Relaxed surfaces of Mg6Al7 (R-3m)

Miller indices refer to the conventional cell with roughly a = 5.4 Å, c = 30.0 Å. A slab's termination, or an adsorbate's site, needn't be the most stable one. Unless it was free, the lattice is the bulk crystal's, which may come from another functional.

A (0001) slab with Mg2 beyond the crystal's formula (7 Al and 8 Mg atoms), relaxed in r2SCAN:
15
Lattice="5.4025 0 0 -2.7013 4.6787 0 0 0 24.1883" pbc="T T F"
Mg 0 0 7.335
Mg 0 3.119 7.371
Mg 2.701 1.56 8.316
Al 0 1.548 9.898
Al -1.361 3.905 9.898
Al 1.361 3.905 9.898
Mg 2.701 1.56 11.558
Al 0 3.119 12.094
Mg 0 0 12.63
Al 2.701 0.012 14.29
Al 1.361 2.333 14.29
Al 4.042 2.333 14.29
Mg 0 0 15.873
Mg 0 3.119 16.817
Mg 2.701 1.56 16.853

A (0001) slab with Al2Mg2 beyond the crystal's formula (16 Al and 14 Mg atoms), relaxed in r2SCAN:
30
Lattice="5.4025 0 0 0 9.3575 0 0 0 24.1883" pbc="T T F"
Mg 0 3.116 7.348
Mg 2.701 4.767 7.341
Mg 0 9.28 7.355
Al 2.701 7.786 7.639
Mg 2.701 1.544 8.317
Mg 0 6.227 8.352
Al 0 1.547 9.864
Al 1.363 3.894 9.89
Al 4.04 3.894 9.89
Al 2.701 6.212 9.933
Al 1.334 8.581 9.919
Al 4.069 8.581 9.919
Mg 2.701 1.578 11.536
Mg 0 6.217 11.542
Al 0 3.119 12.094
Al 2.701 7.798 12.094
Mg 0 0.021 12.646
Mg 2.701 4.661 12.652
Al 2.701 0.026 14.255
Al 1.363 2.344 14.299
Al 4.04 2.344 14.299
Al 0 4.691 14.324
Al 1.334 7.015 14.269
Al 4.069 7.015 14.269
Mg 0 0.012 15.836
Mg 2.701 4.694 15.871
Al 2.701 7.81 16.549
Mg 2.701 1.471 16.848
Mg 0 3.123 16.841
Mg 0 6.316 16.834

A (0001) slab with Al2 beyond the crystal's formula (9 Al and 6 Mg atoms), relaxed in r2SCAN:
15
Lattice="5.4025 0 0 -2.7013 4.6787 0 0 0 24.1883" pbc="T T F"
Mg 0 0 7.393
Al 0 3.119 7.624
Mg 2.701 1.56 8.352
Al 0 1.542 9.918
Al -1.366 3.908 9.918
Al 1.366 3.908 9.918
Mg 2.701 1.56 11.527
Al 0 3.119 12.094
Mg 0 0 12.661
Al 2.701 0.017 14.27
Al 1.366 2.331 14.27
Al 4.037 2.331 14.27
Mg 0 0 15.837
Al 0 3.119 16.564
Mg 2.701 1.56 16.795

A (0001) slab with Mg6 beyond the crystal's formula (14 Al and 18 Mg atoms), relaxed in r2SCAN:
32
Lattice="5.4025 0 0 0 9.3575 0 0 0 25.038" pbc="T T F"
Mg 2.701 1.561 7.29
Mg 2.701 4.762 7.305
Mg 0 9.274 7.305
Al 0 6.248 7.548
Mg 0 3.151 8.076
Mg 2.701 7.803 8.118
Al 1.351 0.775 9.843
Al 4.052 0.775 9.843
Al 2.701 3.124 9.818
Al 1.351 5.465 9.869
Al 4.052 5.465 9.869
Al 0 7.8 9.877
Mg 0 3.112 11.086
Mg 2.701 7.807 11.117
Mg 0 0.011 12.54
Mg 2.701 1.548 12.498
Mg 2.701 4.665 12.533
Mg 0 6.252 12.505
Mg 0 3.11 13.92
Mg 2.701 7.805 13.952
Al 1.35 0.784 15.195
Al 4.052 0.784 15.195
Al 2.701 3.117 15.161
Al 1.35 5.452 15.169
Al 4.052 5.452 15.169
Al 0 7.793 15.22
Mg 0 3.114 16.92
Mg 2.701 7.766 16.962
Al 2.701 4.669 17.49
Mg 2.701 1.644 17.733
Mg 0 6.155 17.733
Mg 0 9.356 17.747

A (0001) slab with Mg2 beyond the crystal's formula (14 Al and 14 Mg atoms), relaxed in r2SCAN:
28
Lattice="5.4025 0 0 0 9.3575 0 0 0 24.1883" pbc="T T F"
Mg 0 0.006 7.35
Mg 0 3.094 7.427
Mg 2.701 7.792 7.419
Mg 2.701 1.532 8.385
Mg 0 6.257 8.39
Al 0 1.545 9.93
Al 1.368 3.903 9.855
Al 4.034 3.903 9.855
Al 2.701 6.207 9.871
Al 1.336 8.584 9.909
Al 4.067 8.584 9.909
Mg 2.701 1.57 11.589
Mg 0 6.228 11.583
Al 0 3.119 12.094
Al 2.701 7.798 12.094
Mg 0 0.01 12.605
Mg 2.701 4.669 12.599
Al 2.701 0.032 14.317
Al 1.368 2.335 14.334
Al 4.034 2.335 14.334
Al 0 4.693 14.258
Al 1.336 7.012 14.28
Al 4.067 7.012 14.28
Mg 2.701 4.706 15.803
Mg 0 9.339 15.798
Mg 0 3.145 16.761
Mg 0 6.233 16.838
Mg 2.701 7.804 16.769
